Relaxed surfaces of AgTe2 (C2/m)

Miller indices refer to the conventional cell with roughly a = 7.2 Å, b = 4.4 Å, c = 5.2 Å, beta = 90.1°. A slab's termination, or an adsorbate's site, needn't be the most stable one. Unless it was free, the lattice is the bulk crystal's, which may come from another functional.

A (111) slab (6 Ag and 12 Te atoms), relaxed in r2SCAN+rVV10:
18
Lattice="4.3548 0 0 1.943 6.3157 0 0 0 29.3013" pbc="T T F"
Te 1.75 2.49 7.17
Te 2.118 6.113 7.27
Ag 4.088 4.258 7.352
Te 4.271 0.256 10.083
Ag 2.233 2.103 10.077
Te 4.532 3.921 10.296
Te 2.643 1.717 13.054
Te 4.261 4.401 13.127
Ag 2.261 6.253 13.127
Te 2.383 2.374 16.248
Ag 4.709 4.153 16.174
Te 2.708 6.005 16.174
Te 0.494 0.17 19.005
Ag 2.794 1.987 19.224
Te 5.111 3.834 19.219
Ag 2.882 6.148 21.949
Te 4.852 4.293 22.032
Te 3.276 1.6 22.131

A (310) slab (16 Ag and 32 Te atoms), relaxed in r2SCAN+rVV10 with the first 18 atoms held:
48
Lattice="9.1843 0 0 -3.5052 8.5667 0 0 0 31.0149" pbc="T T F"
Te 2.11 0.364 13.431
Ag 6.012 2.142 13.431
Te 0.73 3.92 13.431
Te 4.95 4.647 13.431
Ag -0.333 6.425 13.431
Te 3.569 8.203 13.431
Ag 0 0 15.507
Te 3.902 1.778 15.507
Te 8.122 2.505 15.507
Ag 2.84 4.283 15.507
Te -2.443 6.061 15.507
Te 1.777 6.789 15.507
Te 2.11 0.364 17.584
Ag 6.012 2.142 17.584
Te 0.73 3.92 17.584
Te 4.95 4.647 17.584
Ag -0.333 6.425 17.584
Te 3.569 8.203 17.584
Te 3.88 1.814 7.384
Te 1.799 6.752 7.384
Ag 2.84 4.283 7.724
Te 2.128 0.467 9.069
Te 3.551 8.1 9.069
Ag 5.959 2.009 9.284
Te 0.45 3.93 9.266
Te 5.229 4.637 9.266
Ag -0.28 6.558 9.284
Te 8.033 2.467 11.146
Ag 2.84 4.283 11.077
Te -2.354 6.099 11.146
Ag 0 0 11.401
Te 3.849 1.757 11.536
Te 1.83 6.81 11.536
Te -1.009 2.527 19.479
Te 6.689 6.04 19.479
Ag 2.84 4.283 19.614
Ag 0 0 19.938
Te 3.991 1.816 19.869
Te 1.688 6.751 19.869
Te 2.39 0.354 21.749
Ag 6.065 2.274 21.731
Ag -0.386 6.292 21.731
Te 3.289 8.213 21.749
Te 0.711 3.817 21.946
Te 4.968 4.75 21.946
Ag 0 0 23.29
Te 8.143 2.469 23.631
Te -2.464 6.098 23.631
